Relaxed point defects in Na3LiMo6Se8 (P-1)

Each is one defect in a periodic cell, named by the atoms that it adds and removes. Nearby atoms may have rearranged, and its site needn't be the most stable one. Unless it was free, the lattice is the bulk crystal's, which may come from another functional.

One Se vacancy (Li4Mo24Na12Se31), relaxed in r2SCANh:
71
Lattice="6.0699 -6.0616 7.4124 -6.0248 7.8923 7.4171 -7.948 -6.0496 7.4178" pbc="T T T"
Se -2.209 2.508 2.965
Mo 0.083 -1.373 3.085
Li -3.454 0.455 3.706
Mo -2.156 -2.385 4.056
Se -1.073 -0.264 5.157
Mo 0.086 -2.59 5.434
Se -4.865 2.042 5.634
Se -2.098 -3.509 6.448
Na -3.464 -0.896 6.895
Na -7.943 -6.029 7.437
Na -0.958 -6.027 7.44
Na -7.007 0.916 7.445
Na -3.475 2.763 7.928
Na -4.48 -4.211 7.97
Na 2.56 -4.223 7.952
Se -5.823 -1.6 8.404
Se 1.166 -1.613 8.408
Se -4.871 5.339 8.385
Se 3.93 -7.213 9.181
Se -3.077 -7.144 9.217
Se -2.13 -0.171 9.252
Mo -7.995 -2.539 9.431
Mo -1.015 -2.537 9.424
Mo -7.042 4.393 9.406
Se -6.835 -4.885 9.701
Se 0.16 -4.86 9.686
Se -5.828 2.031 9.711
Se -3.186 -3.49 10.395
Se -9.211 3.403 10.351
Se -2.207 3.389 10.354
Mo -0.857 -7.404 10.497
Mo 0.103 -0.418 10.531
Mo -6.868 -0.455 10.554
Mo -5.747 -2.69 10.807
Mo 1.24 -2.75 10.792
Mo -4.799 4.197 10.78
Li -4.499 -5.555 11.122
Li -3.637 1.294 11.051
Mo -3.099 -8.424 11.467
Mo -9.116 -1.433 11.508
Mo -2.11 -1.434 11.503
Mo -7.044 3.185 11.747
Mo -1.011 -3.763 11.764
Mo -7.972 -3.746 11.772
Se -5.698 -7.628 11.909
Se 1.317 -7.621 11.891
Se -2.025 -6.3 12.567
Se -8.04 0.685 12.595
Se -1.077 0.674 12.6
Mo -0.851 -8.625 12.833
Mo -6.834 -1.613 12.82
Mo 0.11 -1.643 12.875
Se -5.752 -3.99 13.049
Se -4.822 2.899 13.035
Se -11.836 2.964 13.03
Se -3.025 -9.562 13.85
Se -9.046 -2.572 13.909
Se -2.078 -2.567 13.882
Na -3.56 0.036 14.174
Na -4.401 -6.953 14.316
Na -10.433 0.019 14.315
Na -7.915 -5.123 14.827
Na -4.429 -3.339 15.383
Se -5.816 -0.702 15.77
Se -3.055 -6.232 16.639
Mo -7.996 -1.637 16.799
Se -6.818 -3.961 17.085
Mo -5.743 -1.839 18.176
Li -4.403 -4.698 18.511
Mo -7.985 -2.851 19.15
Se -5.67 -6.706 19.336
